Relaxed structures: C2/c SrSiO3(10-1) on Pnma Cd2GeAs4(100)

1 cell of SrSiO3(10-1) on 1 of Cd2GeAs4(100), with [010] along [010]; the film is strained by +4.2% and −2.7% in the plane and −0.5% along its normal. The learned potential PET-MAD placed the film on the substrate, for up to three pairs of terminations. DFT then relaxed up to 6 Å on each side of the interface, with the rest of the substrate held and the rest of the film rigid, and the same atoms of each slab alone.

The interface (56 As, 28 Cd, 14 Ge, 72 O, 24 Si and 24 Sr atoms), relaxed in r2SCAN+rVV10:
218
Lattice="7.4164 0 0 0 12.7301 0 0 0 57.6" pbc="T T F"
As 1.854 12.379 6.866
Ge 5.564 5.443 7.038
As 1.857 5.374 7.152
As 3.788 8.623 7.475
As 7.34 8.62 7.472
Cd 0.331 1.641 7.767
Cd 3.379 1.635 7.771
As 3.714 4.215 8.232
As 7.415 4.215 8.231
Ge 1.857 7.505 8.439
Cd 0.101 11.1 8.507
Cd 3.604 11.102 8.509
As 5.566 0.368 8.645
As 5.563 7.472 8.66
As 1.854 0.993 10.725
Cd 0.178 4.727 10.813
Cd 3.529 4.726 10.814
As 1.855 6.883 10.827
Ge 5.564 1.029 10.948
As 3.794 10.509 11.178
As 7.333 10.507 11.179
As 0.098 2.228 11.84
As 3.61 2.228 11.84
Ge 1.854 11.678 12.091
As 5.562 5.852 12.19
Cd 3.898 8.021 12.181
Cd 7.226 8.021 12.181
As 5.562 11.749 12.343
As 1.854 5.384 14.302
Cd 0.19 1.656 14.464
Cd 3.518 1.656 14.464
As 1.854 12.217 14.455
Ge 5.562 5.313 14.554
As 3.806 8.593 14.805
As 7.318 8.593 14.805
As 0.098 4.137 15.455
As 3.61 4.137 15.455
Ge 1.854 7.417 15.706
As 5.562 0.513 15.805
Cd 3.898 11.075 15.796
Cd 7.226 11.075 15.796
As 5.562 7.346 15.958
As 1.854 0.981 17.917
Cd 0.19 4.71 18.079
Cd 3.518 4.71 18.079
As 1.854 6.878 18.07
Ge 5.562 1.052 18.169
As 3.806 10.502 18.42
As 7.318 10.502 18.42
As 0.098 2.228 19.07
As 3.61 2.228 19.07
Ge 1.854 11.678 19.321
As 5.562 5.852 19.42
Cd 3.898 8.021 19.411
Cd 7.226 8.021 19.411
As 5.562 11.749 19.573
As 1.854 5.384 21.532
Cd 0.19 1.656 21.694
Cd 3.518 1.656 21.694
As 1.854 12.217 21.685
Ge 5.562 5.313 21.784
As 3.806 8.593 22.035
As 7.318 8.593 22.035
As 0.098 4.137 22.685
As 3.61 4.137 22.685
Ge 1.854 7.417 22.936
As 5.562 0.513 23.035
Cd 3.898 11.075 23.026
Cd 7.226 11.075 23.026
As 5.562 7.346 23.189
As 1.854 0.981 25.147
Cd 0.19 4.71 25.309
Cd 3.518 4.71 25.309
As 1.854 6.878 25.3
Ge 5.562 1.052 25.399
As 3.806 10.502 25.65
As 7.318 10.502 25.65
As 0.096 2.217 26.332
As 3.614 2.216 26.319
Ge 1.865 11.69 26.537
As 5.556 5.836 26.633
Cd 3.912 8.022 26.625
Cd 7.228 8.021 26.668
As 5.562 11.739 26.784
Cd 7.21 1.221 28.828
As 1.836 5.232 28.772
As 1.961 12.275 28.866
Cd 3.752 1.611 28.996
Ge 5.38 5.232 28.972
As 3.74 8.48 29.241
As 7.404 8.455 29.296
As 7.38 3.949 29.687
Cd 4.106 10.997 29.968
As 3.54 4.047 30.073
Cd 7.344 10.991 30.159
Ge 1.93 7.174 30.346
As 5.535 7.27 30.342
As 5.64 0.305 30.814
O 7.207 4.109 31.558
O 1.533 10.392 31.662
Sr 0.844 1.863 32.569
Sr 0.408 8.348 32.752
Si 6.539 4.744 32.895
Si 2.153 11.076 32.944
O 4.912 4.559 33.012
O 3.799 10.907 33.051
O 2.99 2.626 33.299
O 5.664 9 33.339
O 1.84 12.589 33.329
O 6.907 6.206 33.374
O 7.195 3.732 34.043
Si 3.828 3.764 34.005
Sr 4.284 0.58 34.062
Sr 4.428 6.95 34.091
Si 4.866 10.145 34.071
O 1.538 10.172 34.216
O 6.854 1.313 34.793
O 3.096 4.885 34.883
O 1.871 7.7 34.878
O 5.622 11.261 34.927
O 4.856 2.965 35.08
Si 6.503 2.799 35.249
O 3.875 9.332 35.159
Si 2.234 9.179 35.357
Sr 0.813 5.623 35.589
Sr 0.491 12.029 35.609
O 3.144 0.142 36.202
O 5.56 6.505 36.203
O 6.909 3.47 36.635
O 1.867 9.83 36.756
Sr 4.272 4.38 37.251
Sr 4.442 10.755 37.286
Si 2.777 0.853 37.576
Si 5.932 7.218 37.576
O 1.116 0.732 37.769
O 0.177 7.096 37.769
O 1.986 5.217 37.903
O 6.723 11.586 37.901
O 3.175 2.336 37.968
O 5.532 8.699 37.974
Sr 0.646 3.104 38.797
Si 1.221 6.285 38.797
O 5.276 6.283 38.797
Sr 0.648 9.468 38.798
Si 0.074 12.65 38.797
O 3.436 12.652 38.797
O 5.541 3.866 39.62
O 3.174 10.235 39.62
O 6.723 0.986 39.691
O 1.988 7.352 39.689
O 0.178 5.474 39.826
O 1.116 11.837 39.824
Si 5.933 5.35 40.018
Si 2.777 11.717 40.017
Sr 4.447 1.828 40.318
Sr 4.265 8.194 40.316
O 1.85 2.727 40.927
O 6.858 9.089 40.927
O 5.56 6.048 41.398
O 3.148 12.418 41.396
Sr 0.556 0.587 42.005
Sr 0.738 6.953 42.007
Si 2.224 3.427 42.305
Si 6.485 9.793 42.305
O 3.885 3.305 42.498
O 4.824 9.672 42.498
O 5.695 1.427 42.632
O 3.014 7.796 42.63
O 1.824 4.909 42.703
O 6.883 11.276 42.697
O 1.568 2.493 43.526
Si 4.929 2.495 43.526
Sr 4.356 5.678 43.527
Si 3.782 8.86 43.526
O 7.144 8.861 43.526
Sr 4.354 12.043 43.526
O 1.833 0.076 44.349
O 6.883 6.445 44.348
O 5.696 3.562 44.418
O 3.015 9.925 44.42
O 3.886 1.684 44.555
O 4.824 8.046 44.553
Si 2.225 1.559 44.747
Si 6.485 7.927 44.746
Sr 0.556 4.404 45.044
Sr 0.739 10.767 45.047
O 3.149 5.338 45.623
O 5.558 11.709 45.622
O 1.88 2.266 46.126
O 6.827 8.636 46.124
Sr 4.513 3.08 46.77
Sr 4.196 9.445 46.768
Si 2.774 5.916 47.054
Si 5.937 12.283 47.054
O 1.121 5.777 47.22
O 0.173 12.141 47.218
O 6.767 3.869 47.415
O 1.94 10.23 47.417
O 5.576 1.021 47.585
O 3.136 7.386 47.581
Sr 0.784 1.801 48.19
O 3.442 4.879 48.161
Sr 0.509 8.169 48.188
O 5.269 11.244 48.158
Si 0.122 4.956 48.3
Si 1.171 11.32 48.3
O 6.747 6.109 49.041
O 1.966 12.475 49.038
O 3.196 2.553 49.249
O 5.516 8.918 49.245
O 1.145 4.112 49.281
O 0.146 10.48 49.283
Si 2.805 4.085 49.535
Si 5.903 10.45 49.535
Sr 4.13 0.36 49.701
Sr 4.583 6.725 49.698
O 3.311 4.965 50.728
O 5.393 11.326 50.728

The strained slab of C2/c SrSiO3(10-1) alone (72 O, 24 Si and 24 Sr atoms), relaxed in r2SCAN+rVV10:
120
Lattice="7.4164 0 0 0 12.7301 0 0 0 33.6" pbc="T T F"
O 7.083 3.858 7.226
O 1.622 10.228 7.227
Sr 0.866 2.017 8.239
Sr 0.427 8.383 8.239
Si 6.533 4.68 8.441
Si 2.177 11.046 8.443
O 4.871 4.613 8.676
O 3.839 10.976 8.675
O 6.894 6.212 8.771
O 1.818 12.578 8.775
O 3.028 2.636 8.925
O 5.682 9 8.927
Si 3.834 3.785 9.661
Si 4.876 10.15 9.662
Sr 4.198 0.567 9.775
O 7.152 3.859 9.803
Sr 4.512 6.932 9.775
O 1.558 10.223 9.804
O 6.841 1.351 10.367
O 1.87 7.716 10.369
O 3.072 4.882 10.546
O 5.638 11.248 10.545
O 4.83 2.963 10.742
O 3.88 9.328 10.744
Si 6.483 2.819 10.906
Si 2.227 9.184 10.907
Sr 0.812 5.664 11.196
Sr 0.482 12.03 11.196
O 3.12 0.1 11.84
O 5.589 6.467 11.839
O 6.859 3.393 12.34
O 1.85 9.758 12.341
Sr 4.27 4.339 12.91
Sr 4.441 10.705 12.911
Si 2.777 0.819 13.216
Si 5.932 7.183 13.216
O 1.115 0.698 13.409
O 0.177 7.061 13.409
O 1.986 5.183 13.543
O 6.723 11.552 13.54
O 3.175 2.302 13.608
O 5.532 8.665 13.614
Sr 0.646 3.069 14.437
O 5.276 6.249 14.437
Si 1.221 6.251 14.437
Sr 0.648 9.434 14.437
Si 0.073 12.616 14.437
O 3.436 12.617 14.437
O 6.723 0.951 15.331
O 5.541 3.832 15.26
O 1.988 7.318 15.329
O 3.174 10.201 15.259
O 0.178 5.44 15.466
O 1.115 11.803 15.464
Si 5.933 5.315 15.658
Si 2.777 11.683 15.657
Sr 4.447 1.793 15.958
Sr 4.264 8.16 15.955
O 1.85 2.693 16.566
O 6.858 9.055 16.567
O 5.56 6.014 17.038
O 3.148 12.383 17.036
Sr 0.556 0.552 17.645
Sr 0.738 6.919 17.647
Si 2.224 3.393 17.945
Si 6.485 9.758 17.945
O 3.885 3.271 18.138
O 4.824 9.637 18.138
O 5.694 1.393 18.272
O 1.823 4.874 18.343
O 3.014 7.761 18.27
O 6.883 11.242 18.337
O 1.568 2.458 19.166
Si 4.929 2.46 19.166
Sr 4.356 5.643 19.166
Si 3.782 8.825 19.166
O 7.144 8.827 19.166
Sr 4.354 12.009 19.166
O 1.833 0.041 19.989
O 6.883 6.41 19.988
O 5.696 3.528 20.058
O 3.015 9.891 20.06
O 3.886 1.65 20.195
O 4.824 8.012 20.193
Si 2.225 1.525 20.387
Si 6.485 7.893 20.386
Sr 0.556 4.369 20.684
Sr 0.739 10.733 20.687
O 3.149 5.303 21.263
O 5.558 11.675 21.262
O 1.879 2.232 21.765
O 6.827 8.601 21.764
Sr 4.513 3.046 22.41
Sr 4.196 9.411 22.408
Si 2.774 5.881 22.694
Si 5.937 12.248 22.693
O 1.121 5.742 22.859
O 0.173 12.106 22.858
O 6.767 3.835 23.055
O 1.94 10.196 23.057
O 5.576 0.987 23.225
O 3.136 7.352 23.221
Sr 0.783 1.767 23.83
O 3.442 4.844 23.801
Sr 0.509 8.134 23.828
O 5.269 11.21 23.797
Si 0.122 4.922 23.939
Si 1.171 11.286 23.94
O 6.747 6.075 24.681
O 1.966 12.44 24.678
O 3.196 2.519 24.889
O 1.145 4.077 24.921
O 5.516 8.883 24.885
O 0.145 10.445 24.923
Si 2.805 4.051 25.175
Si 5.902 10.416 25.174
Sr 4.13 0.325 25.341
Sr 4.583 6.691 25.338
O 3.311 4.931 26.368
O 5.392 11.292 26.367
